Relaxed structures: R-3c Al2O3(01-12) on P-3m1 SrZn2P2(0001)

3 cells of Al2O3(01-12) on 5 of SrZn2P2(0001), with [20-2-1] along [1-100]; the film is strained by +3.4% and −4.9% in the plane and +0.8% along its normal. The learned potential PET-MAD placed the film on the substrate, for up to three pairs of terminations. DFT then relaxed up to 6 Å on each side of the interface, with the rest of the substrate held and the rest of the film rigid, and the same atoms of each slab alone.

The interface (60 Al, 90 O, 40 P, 20 Sr and 40 Zn atoms), relaxed in r2SCAN+rVV10:
250
Lattice="0 7.0461 0 -10.1701 -3.523 0 0 0 57.6" pbc="T T F"
Zn -8.138 -2.347 6.697
Zn -6.104 1.176 6.697
Zn -2.036 1.176 6.697
Zn -4.07 4.699 6.697
Zn -0.002 4.699 6.697
P -6.105 -1.174 7.044
P -8.139 2.349 7.044
P -4.071 2.349 7.044
P -0.003 2.349 7.044
P -2.037 5.872 7.044
Sr -8.138 0.001 9.11
Sr -4.07 0.001 9.11
Sr -0.002 0.001 9.11
Sr -6.104 3.524 9.11
Sr -2.036 3.524 9.11
P -8.137 -2.349 11.045
P -6.103 1.174 11.045
P -2.035 1.174 11.045
P -4.069 4.697 11.045
P -0.001 4.697 11.045
Zn -6.102 -1.174 11.709
Zn -8.136 2.349 11.709
Zn -4.068 2.349 11.709
Zn 0 2.349 11.709
Zn -2.034 5.872 11.709
Zn -8.136 -2.349 13.552
Zn -6.102 1.174 13.552
Zn -2.034 1.174 13.552
Zn -4.068 4.697 13.552
Zn 0 4.697 13.552
P -6.102 -1.174 14.219
P -8.136 2.349 14.219
P -4.068 2.349 14.219
P 0 2.349 14.219
P -2.034 5.872 14.219
Sr -8.136 0 16.17
Sr -4.068 0 16.17
Sr 0 0 16.17
Sr -6.102 3.523 16.17
Sr -2.034 3.523 16.17
P -8.136 -2.349 18.121
P -6.102 1.174 18.121
P -2.034 1.174 18.121
P -4.068 4.697 18.121
P 0 4.697 18.121
Zn -6.102 -1.174 18.788
Zn -8.136 2.349 18.788
Zn -4.068 2.349 18.788
Zn 0 2.349 18.788
Zn -2.034 5.872 18.788
Zn -8.136 -2.349 20.631
Zn -6.102 1.174 20.631
Zn -2.034 1.174 20.631
Zn -4.068 4.697 20.631
Zn 0 4.697 20.631
P -6.102 -1.174 21.298
P -8.136 2.349 21.298
P -4.068 2.349 21.298
P 0 2.349 21.298
P -2.034 5.872 21.298
Sr -8.136 0 23.249
Sr -4.068 0 23.249
Sr 0 0 23.249
Sr -6.102 3.523 23.249
Sr -2.034 3.523 23.249
P -8.136 -2.349 25.2
P -6.102 1.174 25.2
P -2.034 1.174 25.2
P -4.068 4.697 25.2
P 0 4.697 25.2
Zn -6.102 -1.174 25.867
Zn -8.136 2.349 25.867
Zn -4.068 2.349 25.867
Zn 0 2.349 25.867
Zn -2.034 5.872 25.867
Zn -8.136 -2.349 27.71
Zn -6.102 1.174 27.71
Zn -2.034 1.174 27.71
Zn -4.068 4.697 27.71
Zn 0 4.697 27.71
P -8.127 2.361 28.349
P -6.081 -1.172 28.371
P -4.068 2.341 28.395
P -0.013 2.347 28.373
P -2.047 5.865 28.391
Sr -8.107 0.027 30.229
Sr -6.08 3.546 30.336
Sr 0 7.005 30.28
Sr -4.069 0.007 30.393
Sr -2.067 3.513 30.354
P -8.116 -2.288 32.057
P -10.074 1.084 32.269
P -6.273 1.273 32.339
P -2.052 1.113 32.458
P -4 4.725 32.51
Zn -10.153 -1.218 32.58
Zn -6.076 -1.064 32.815
Zn -4.206 2.379 32.914
Zn -8.262 2.564 32.889
Zn -1.835 5.833 32.87
O -5.796 -0.695 34.837
O -4.616 1.754 34.826
O -9.138 2.872 34.781
O -1.365 5.325 34.822
O -8.083 -1.773 34.939
O -2.366 2.911 34.926
Al -6.298 1.051 35.031
Al -9.849 1.16 35.072
Al -2.998 4.564 35.131
Al -2.925 1.184 35.161
Al -9.672 -2.501 35.286
Al -6.451 4.695 35.343
O -8.009 0.828 35.688
O -6.661 2.935 35.745
O -10.067 -0.562 35.777
O -3.293 -0.543 35.772
O -1.202 0.79 35.791
O -4.651 4.337 35.83
Al -8.284 -0.801 36.541
Al -8.284 2.622 36.543
Al -4.889 -0.802 36.585
Al -4.869 2.639 36.555
Al -1.532 2.749 36.588
Al -1.53 6.178 36.556
O -5.609 0.886 36.927
O -10.003 1.908 36.919
O -8.991 -2.702 36.999
O -6.613 -1.559 37.014
O -3.209 1.92 36.992
O -2.232 4.436 36.98
O -4.42 -1.427 38.284
O -8.835 -0.371 38.261
O -2.048 -0.368 38.282
O -7.81 2.062 38.254
O -1.024 2.096 38.276
O -5.449 3.146 38.269
Al -9.523 1.349 38.627
Al -2.728 1.342 38.646
Al -6.131 1.356 38.64
Al -9.524 -2.171 38.652
Al -6.12 4.866 38.659
Al -2.749 4.889 38.663
O -7.751 -2.453 39.377
O -6.416 -0.3 39.379
O -4.363 1.071 39.367
O -9.803 3.209 39.374
O -3.027 3.223 39.381
O -0.971 4.596 39.37
Al -8.041 -0.582 40.09
Al -4.644 -0.592 40.082
Al -8.034 2.931 40.082
Al -4.651 2.941 40.09
Al -1.254 2.931 40.082
Al -1.261 6.464 40.09
O -9.747 -1.32 40.436
O -8.724 1.14 40.431
O -1.944 1.141 40.431
O -6.357 2.203 40.436
O -5.334 4.663 40.431
O -2.967 5.726 40.436
O -7.573 -1.195 41.79
O -5.207 -0.129 41.789
O -4.183 2.328 41.79
O -8.597 3.394 41.789
O -1.817 3.394 41.789
O -0.793 5.851 41.79
Al -9.278 -1.933 42.132
Al -5.892 -1.92 42.14
Al -9.282 1.603 42.14
Al -5.888 1.591 42.132
Al -2.502 1.603 42.14
Al -2.498 5.114 42.132
O -9.57 -0.061 42.861
O -2.79 -0.061 42.861
O -7.513 1.311 42.859
O -0.732 1.311 42.859
O -6.18 3.462 42.861
O -4.122 4.834 42.859
Al -7.801 -0.35 43.582
Al -4.417 -0.34 43.59
Al -1.021 -0.35 43.582
Al -7.807 3.184 43.59
Al -4.411 3.173 43.582
Al -1.027 3.184 43.59
O -8.491 -2.14 43.931
O -6.123 -1.077 43.936
O -5.101 1.383 43.931
O -9.513 2.446 43.936
O -2.733 2.446 43.936
O -1.711 4.906 43.931
O -3.949 -0.952 45.29
O -8.364 0.113 45.289
O -1.584 0.114 45.289
O -7.339 2.571 45.29
O -0.559 2.571 45.29
O -4.974 3.637 45.289
Al -9.048 -1.677 45.64
Al -5.654 -1.69 45.632
Al -9.044 1.833 45.632
Al -5.658 1.846 45.64
Al -2.264 1.833 45.632
Al -2.268 5.369 45.64
O -7.279 -1.969 46.359
O -5.946 0.182 46.361
O -3.889 1.554 46.359
O -9.336 3.705 46.361
O -2.556 3.705 46.361
O -0.499 5.077 46.359
Al -7.572 -0.094 47.088
Al -4.175 -0.11 47.077
Al -0.792 -0.094 47.088
Al -7.565 3.413 47.077
Al -4.182 3.429 47.088
Al -0.785 3.413 47.077
O -9.279 -0.831 47.459
O -2.499 -0.831 47.459
O -8.253 1.62 47.462
O -1.473 1.62 47.462
O -5.889 2.692 47.459
O -4.863 5.143 47.462
O -7.078 -0.684 48.745
O -4.701 0.383 48.748
O -3.688 2.839 48.745
O -8.091 3.906 48.748
O -1.311 3.906 48.748
O -0.298 6.362 48.745
Al -8.812 -1.43 49.173
Al -5.398 -1.435 49.203
Al -8.788 2.088 49.203
Al -5.422 2.093 49.173
Al -2.008 2.089 49.203
Al -2.032 5.616 49.173
O -9.085 0.437 50.009
O -2.305 0.437 50.009
O -7.034 1.797 49.955
O -0.254 1.797 49.955
O -5.695 3.96 50.009
O -3.644 5.32 49.955
Al -7.235 0.033 50.482
Al -0.455 0.033 50.482
Al -4.036 0.272 50.498
Al -3.845 3.557 50.482
Al -7.426 3.795 50.498
Al -0.646 3.795 50.498
O -7.923 -1.592 50.877
O -5.589 -0.482 50.909
O -4.533 1.931 50.877
O -8.979 3.041 50.909
O -2.199 3.041 50.909
O -1.143 5.454 50.877

The strained slab of R-3c Al2O3(01-12) alone (60 Al and 90 O atoms), relaxed in r2SCAN+rVV10:
150
Lattice="0 7.0461 0 -10.1701 -3.523 0 0 0 30.24" pbc="T T F"
O -8.106 -1.79 7.079
O -5.774 -0.679 7.111
O -4.716 1.733 7.079
O -9.164 2.844 7.111
O -2.384 2.844 7.111
O -1.326 5.257 7.079
Al -9.662 -2.542 7.488
Al -6.272 0.981 7.488
Al -9.851 1.214 7.501
Al -3.071 1.214 7.501
Al -2.882 4.504 7.488
Al -6.461 4.737 7.501
O -10.053 -0.549 8.034
O -3.273 -0.549 8.034
O -8.004 0.815 7.985
O -1.224 0.814 7.984
O -6.663 2.974 8.034
O -4.613 4.337 7.985
Al -8.299 -0.843 8.781
Al -4.889 -0.846 8.808
Al -8.279 2.677 8.808
Al -4.909 2.68 8.781
Al -1.499 2.677 8.808
Al -1.519 6.203 8.781
O -8.997 -2.658 9.237
O -6.621 -1.593 9.241
O -5.608 0.864 9.237
O -10.011 1.93 9.241
O -3.231 1.93 9.241
O -2.218 4.387 9.237
O -4.419 -1.447 10.519
O -8.833 -0.373 10.52
O -2.054 -0.373 10.52
O -7.809 2.076 10.519
O -1.028 2.076 10.52
O -5.443 3.15 10.52
Al -9.523 -2.166 10.911
Al -9.514 1.342 10.901
Al -2.734 1.342 10.901
Al -6.133 1.357 10.911
Al -6.124 4.865 10.901
Al -2.743 4.88 10.911
O -7.752 -2.454 11.63
O -6.413 -0.308 11.634
O -4.362 1.069 11.63
O -9.803 3.216 11.635
O -3.023 3.216 11.635
O -0.972 4.592 11.63
Al -8.04 -0.584 12.343
Al -4.644 -0.594 12.336
Al -8.034 2.929 12.336
Al -4.65 2.939 12.343
Al -1.254 2.929 12.336
Al -1.26 6.462 12.343
O -9.746 -1.322 12.689
O -8.724 1.139 12.684
O -1.944 1.139 12.684
O -6.356 2.201 12.689
O -5.334 4.662 12.684
O -2.966 5.724 12.689
O -7.572 -1.197 14.043
O -5.207 -0.131 14.042
O -4.182 2.326 14.043
O -8.597 3.392 14.042
O -1.817 3.392 14.042
O -0.792 5.849 14.043
Al -9.277 -1.934 14.386
Al -5.891 -1.921 14.393
Al -9.281 1.602 14.393
Al -5.887 1.589 14.386
Al -2.501 1.602 14.393
Al -2.497 5.112 14.386
O -9.569 -0.063 15.114
O -2.789 -0.063 15.114
O -7.512 1.309 15.112
O -0.732 1.309 15.112
O -6.179 3.46 15.114
O -4.122 4.832 15.112
Al -7.8 -0.351 15.836
Al -1.02 -0.351 15.836
Al -4.416 -0.341 15.843
Al -7.807 3.182 15.843
Al -4.41 3.172 15.836
Al -1.026 3.182 15.843
O -8.49 -2.142 16.184
O -6.123 -1.079 16.189
O -5.1 1.382 16.184
O -9.513 2.444 16.189
O -2.733 2.444 16.189
O -1.71 4.905 16.184
O -3.949 -0.954 17.543
O -8.363 0.112 17.542
O -1.583 0.112 17.542
O -7.339 2.569 17.543
O -0.559 2.569 17.543
O -4.973 3.635 17.542
Al -9.048 -1.679 17.893
Al -5.654 -1.692 17.886
Al -9.044 1.832 17.886
Al -5.658 1.844 17.893
Al -2.264 1.832 17.886
Al -2.268 5.368 17.893
O -7.278 -1.971 18.612
O -5.946 0.18 18.614
O -3.888 1.552 18.612
O -9.336 3.703 18.614
O -2.556 3.703 18.614
O -0.498 5.075 18.612
Al -7.572 -0.096 19.341
Al -4.174 -0.112 19.33
Al -0.792 -0.096 19.341
Al -7.564 3.412 19.33
Al -4.182 3.427 19.341
Al -0.784 3.412 19.33
O -9.279 -0.832 19.713
O -2.499 -0.832 19.713
O -8.253 1.618 19.715
O -1.472 1.618 19.715
O -5.889 2.691 19.713
O -4.862 5.141 19.715
O -7.077 -0.686 20.998
O -4.701 0.381 21.001
O -3.687 2.837 20.998
O -8.091 3.904 21.001
O -1.311 3.904 21.001
O -0.297 6.36 20.998
Al -8.811 -1.432 21.427
Al -5.421 2.091 21.427
Al -2.031 5.614 21.427
Al -5.398 -1.436 21.456
Al -8.788 2.087 21.456
Al -2.007 2.087 21.456
O -7.033 1.796 22.208
O -0.253 1.796 22.208
O -3.643 5.319 22.208
O -9.084 0.435 22.262
O -2.304 0.435 22.262
O -5.694 3.958 22.262
Al -7.235 0.032 22.735
Al -0.455 0.032 22.735
Al -3.845 3.555 22.735
Al -4.035 0.27 22.751
Al -7.425 3.793 22.751
Al -0.645 3.793 22.751
O -7.923 -1.594 23.131
O -4.532 1.929 23.131
O -1.143 5.452 23.131
O -5.589 -0.484 23.162
O -8.979 3.039 23.162
O -2.199 3.039 23.162
